Relaxed structures: P-3m1 Ba5Nb4O15(0001) on P-3m1 BaMg2Sb2(0001)

3 cells of Ba5Nb4O15(0001) on 4 of BaMg2Sb2(0001), with [10-10] along [11-20]; the film is strained by −4.7% and −4.7% in the plane and +4.4% along its normal. The learned potential PET-MAD placed the film on the substrate, for up to three pairs of terminations. DFT then relaxed up to 6 Å on each side of the interface, with the rest of the substrate held and the rest of the film rigid, and the same atoms of each slab alone.

The interface (42 Ba, 24 Mg, 24 Nb, 90 O and 24 Sb atoms), relaxed in r2SCAN+rVV10:
204
Lattice="9.5518 0 0 -4.7759 8.2721 0 0 0 60.48" pbc="T T F"
Mg 2.383 1.381 6.731
Mg 7.159 1.381 6.731
Mg -0.004 5.517 6.731
Mg 4.771 5.517 6.731
Sb -0.002 2.758 7.264
Sb 4.774 2.758 7.264
Sb -2.39 6.894 7.264
Sb 2.386 6.894 7.264
Ba 0.001 0.003 9.569
Ba 4.777 0.003 9.569
Ba -2.387 4.139 9.569
Ba 2.389 4.139 9.569
Sb 2.388 1.379 11.751
Sb 7.164 1.379 11.751
Sb 0 5.515 11.751
Sb 4.776 5.515 11.751
Mg 0 2.757 12.629
Mg 4.776 2.757 12.629
Mg -2.388 6.893 12.629
Mg 2.388 6.893 12.629
Mg 2.388 1.379 14.647
Mg 7.164 1.379 14.647
Mg 0 5.515 14.647
Mg 4.776 5.515 14.647
Sb 0 2.757 15.524
Sb 4.776 2.757 15.524
Sb -2.388 6.893 15.524
Sb 2.388 6.893 15.524
Ba 0 0 17.712
Ba 4.776 0 17.712
Ba -2.388 4.136 17.712
Ba 2.388 4.136 17.712
Sb 2.388 1.379 19.9
Sb 7.164 1.379 19.9
Sb 0 5.515 19.9
Sb 4.776 5.515 19.9
Mg 0 2.757 20.778
Mg 4.776 2.757 20.778
Mg -2.388 6.893 20.778
Mg 2.388 6.893 20.778
Mg 2.388 1.379 22.796
Mg 7.164 1.379 22.796
Mg 0 5.515 22.796
Mg 4.776 5.515 22.796
Sb 0 2.757 23.673
Sb 4.776 2.757 23.673
Sb -2.388 6.893 23.673
Sb 2.388 6.893 23.673
Ba 2.459 4.174 25.835
Ba 7.094 4.177 25.837
Ba 4.774 8.186 25.837
Ba 0.001 8.27 25.903
Mg 0 2.756 27.92
Sb 2.406 1.329 28.123
Sb 7.113 1.382 28.124
Sb 4.771 5.509 28.059
Sb 0.023 5.553 28.121
Mg 4.705 2.849 29.106
Mg -2.445 6.775 29.106
Mg 2.508 6.899 29.107
Ba -0.005 8.26 30.937
Ba -0.004 2.743 31.093
O 4.866 2.753 31.177
O 2.343 6.796 31.177
O -2.446 6.959 31.176
Ba 4.772 5.502 31.407
O -0.022 0.043 31.685
O 7.158 1.29 31.71
O 2.45 1.401 31.71
O -2.333 4.11 31.685
O 2.344 4.079 31.684
O -0.068 5.541 31.71
Nb 6.314 2.715 32.4
Nb 1.588 5.56 32.399
Nb -3.137 8.23 32.4
Ba 7.979 0.017 33.776
Ba 3.142 2.749 33.776
Ba -1.581 5.466 33.777
O 5.511 1.401 33.948
O 5.512 4.104 33.925
O 3.192 5.56 33.925
O -3.939 6.84 33.925
O 0.851 6.911 33.948
O -1.599 8.192 33.948
O 0.814 1.349 33.994
O 7.931 2.734 33.994
O 0.796 4.149 33.994
Nb -0.004 2.744 35.003
Nb 4.772 5.501 35.034
Nb -0.004 8.258 35.012
O 3.975 1.367 36.297
O 8.752 1.365 36.297
O 1.585 2.745 36.301
Ba 6.363 2.743 36.299
O -0.801 4.125 36.297
O 3.976 4.122 36.297
Ba 1.587 5.5 36.299
O 6.36 5.502 36.301
O -0.8 6.879 36.297
O 3.975 6.882 36.297
Ba -3.188 8.258 36.299
O 1.585 8.26 36.301
Nb 3.18 2.743 37.575
Nb -1.596 5.5 37.575
Nb 3.18 8.258 37.575
O 2.382 1.357 38.636
O 7.154 1.371 38.638
O 4.779 2.747 38.638
O 2.378 4.129 38.638
O 7.158 4.114 38.636
O 0.003 5.504 38.638
O -2.398 6.886 38.638
O 2.382 6.872 38.636
O 4.779 8.262 38.638
Ba -0.005 2.743 38.854
Ba 4.771 5.501 38.854
Ba -0.005 8.258 38.854
Nb 6.363 2.743 40.149
Nb 1.587 5.5 40.149
Nb -3.189 8.258 40.149
O 0.802 1.382 41.037
O 5.547 1.365 41.037
O 7.965 2.728 41.037
O 0.771 4.122 41.037
O 5.577 4.139 41.037
O 3.189 5.485 41.037
O 0.802 6.897 41.037
O 5.547 6.88 41.037
O -1.587 8.243 41.037
Ba 3.178 2.744 41.612
Ba -1.597 5.501 41.612
Ba 3.178 8.258 41.612
Ba -0.004 2.743 43.256
Ba 4.771 5.5 43.256
Ba -0.004 8.258 43.256
O 9.538 0.006 43.832
O 7.15 1.346 43.832
O 2.408 1.364 43.834
O 4.762 2.764 43.832
O -2.368 4.122 43.834
O 2.374 4.104 43.832
O -0.014 5.521 43.832
O -2.402 6.861 43.832
O 2.408 6.879 43.834
Nb 6.364 2.743 44.719
Nb 1.588 5.5 44.719
Nb -3.188 8.257 44.719
Ba 3.179 2.743 46.016
Ba -1.597 5.5 46.016
Ba 3.179 8.257 46.016
O 0.799 1.359 46.234
O 5.569 1.372 46.23
O 7.946 2.74 46.235
O 0.793 4.129 46.23
O 5.575 4.117 46.234
O 3.17 5.498 46.235
O 0.799 6.874 46.234
O 5.569 6.887 46.23
O -1.606 8.255 46.235
Nb -0.004 2.743 47.294
Nb 4.772 5.5 47.294
Nb -0.004 8.257 47.294
O 3.975 1.367 48.57
O 8.752 1.365 48.569
O 1.585 2.745 48.574
Ba 6.363 2.743 48.572
O -0.801 4.125 48.57
O 3.976 4.122 48.569
Ba 1.587 5.5 48.572
O 6.36 5.502 48.574
O -0.8 6.879 48.569
O 3.975 6.882 48.57
Ba -3.188 8.258 48.572
O 1.585 8.26 48.574
Nb 3.178 2.744 49.849
Nb -1.598 5.501 49.849
Nb 3.178 8.258 49.849
O 2.387 1.359 50.911
O 7.153 1.364 50.915
O 4.772 2.75 50.913
O 2.378 4.121 50.915
O 7.163 4.117 50.911
O -0.004 5.507 50.913
O -2.398 6.878 50.915
O 2.387 6.874 50.911
O 4.772 8.264 50.913
Ba -0.006 2.744 51.163
Ba 4.769 5.501 51.163
Ba -0.006 8.258 51.163
Nb 6.361 2.745 52.447
Nb 1.585 5.502 52.447
Nb -3.19 8.259 52.447
O 0.809 1.389 53.319
O 5.537 1.372 53.322
O 7.963 2.719 53.32
O 0.761 4.129 53.322
O 5.585 4.147 53.319
O 3.187 5.477 53.32
O 0.809 6.904 53.319
O 5.537 6.887 53.322
O -1.589 8.234 53.32
Ba 3.176 2.744 53.782
Ba -1.6 5.502 53.782
Ba 3.176 8.259 53.782

The strained slab of P-3m1 Ba5Nb4O15(0001) alone (30 Ba, 24 Nb and 90 O atoms), relaxed in r2SCAN+rVV10:
144
Lattice="9.5518 0 0 -4.7759 8.2721 0 0 0 35.84" pbc="T T F"
Ba -0.001 2.737 6.644
Ba 4.775 5.495 6.645
Ba -0.001 8.252 6.644
O 2.294 1.423 7.052
O 7.264 1.407 7.052
O 4.764 2.626 7.054
O 2.487 4.164 7.052
O 7.069 4.181 7.052
O -0.012 5.382 7.054
O -2.287 6.921 7.052
O 2.292 6.938 7.051
O 4.765 8.139 7.053
Nb 6.367 2.738 7.926
Nb 1.59 5.495 7.926
Nb -3.185 8.252 7.926
Ba 3.182 2.737 9.22
Ba -1.594 5.494 9.222
Ba 3.182 8.252 9.22
O 0.779 1.347 9.456
O 5.588 1.35 9.456
O 7.955 2.756 9.456
O 0.812 4.108 9.456
O 5.555 4.104 9.457
O 3.18 5.514 9.455
O -3.964 6.865 9.456
O 0.779 6.862 9.456
O -1.597 8.271 9.456
Nb -0.002 2.736 10.525
Nb 4.774 5.494 10.525
Nb -0.002 8.251 10.525
O 3.977 1.36 11.797
O 8.754 1.357 11.796
O 1.587 2.737 11.801
Ba 6.365 2.736 11.798
O -0.799 4.117 11.797
O 3.978 4.115 11.796
Ba 1.589 5.493 11.798
O 6.363 5.495 11.801
O -0.798 6.872 11.796
O 3.977 6.875 11.797
Ba -3.186 8.25 11.798
O 1.587 8.252 11.801
Nb 3.182 2.736 13.075
Nb -1.594 5.493 13.075
Nb 3.182 8.25 13.075
O 2.385 1.35 14.136
O 7.156 1.364 14.138
O 4.781 2.739 14.137
O 2.38 4.122 14.138
O 7.16 4.107 14.136
O 0.005 5.497 14.137
O -2.396 6.879 14.138
O 2.385 6.864 14.136
O 4.781 8.254 14.137
Ba -0.003 2.736 14.353
Ba 4.773 5.493 14.353
Ba -0.003 8.251 14.353
Nb 6.365 2.736 15.649
Nb 1.589 5.493 15.649
Nb -3.187 8.25 15.649
O 0.804 1.375 16.537
O 5.55 1.358 16.536
O 7.967 2.721 16.536
O 0.774 4.115 16.536
O 5.58 4.132 16.537
O 3.191 5.478 16.536
O 0.804 6.889 16.537
O 5.55 6.872 16.536
O -1.585 8.235 16.536
Ba 3.18 2.736 17.111
Ba -1.595 5.494 17.111
Ba 3.18 8.251 17.111
Ba -0.002 2.735 18.756
Ba 4.774 5.493 18.756
Ba -0.002 8.25 18.756
O 7.152 1.339 19.332
O 2.41 1.357 19.333
O 4.764 2.756 19.331
O -2.366 4.114 19.333
O 2.376 4.096 19.332
O -0.012 5.514 19.331
O -2.4 6.854 19.332
O 2.41 6.872 19.333
O 4.764 8.271 19.331
Nb 6.366 2.735 20.219
Nb 1.59 5.492 20.219
Nb -3.186 8.25 20.219
Ba 3.181 2.735 21.515
Ba -1.595 5.492 21.515
Ba 3.181 8.25 21.515
O 0.801 1.352 21.733
O 5.571 1.365 21.729
O 7.948 2.733 21.734
O 0.795 4.122 21.729
O 5.577 4.109 21.733
O 3.172 5.49 21.734
O 0.801 6.867 21.733
O 5.571 6.879 21.729
O -1.604 8.248 21.734
Nb -0.002 2.735 22.793
Nb 4.774 5.492 22.793
Nb -0.002 8.25 22.793
O 3.977 1.36 24.07
O 8.754 1.357 24.069
O 1.587 2.737 24.074
Ba 6.365 2.736 24.071
O -0.799 4.117 24.07
O 3.978 4.115 24.069
Ba 1.589 5.493 24.071
O 6.363 5.495 24.074
O -0.798 6.872 24.069
O 3.977 6.875 24.07
Ba -3.186 8.25 24.071
O 1.587 8.252 24.074
Nb 3.18 2.736 25.349
Nb -1.595 5.494 25.349
Nb 3.18 8.251 25.349
O 2.389 1.352 26.41
O 7.155 1.356 26.415
O 4.774 2.742 26.412
O 2.38 4.114 26.415
O 7.165 4.109 26.41
O -0.001 5.5 26.412
O -2.396 6.871 26.415
O 2.389 6.867 26.41
O 4.774 8.257 26.412
Ba -0.004 2.736 26.662
Ba 4.771 5.493 26.662
Ba -0.004 8.251 26.662
Nb 6.364 2.737 27.946
Nb 1.588 5.495 27.946
Nb -3.188 8.252 27.946
O 0.811 1.382 28.819
O 5.539 1.364 28.821
O 7.965 2.712 28.819
O 0.763 4.122 28.821
O 5.587 4.139 28.819
O 3.19 5.469 28.819
O 0.811 6.897 28.819
O 5.539 6.879 28.821
O -1.586 8.226 28.819
Ba 3.178 2.737 29.282
Ba -1.598 5.494 29.282
Ba 3.178 8.252 29.282
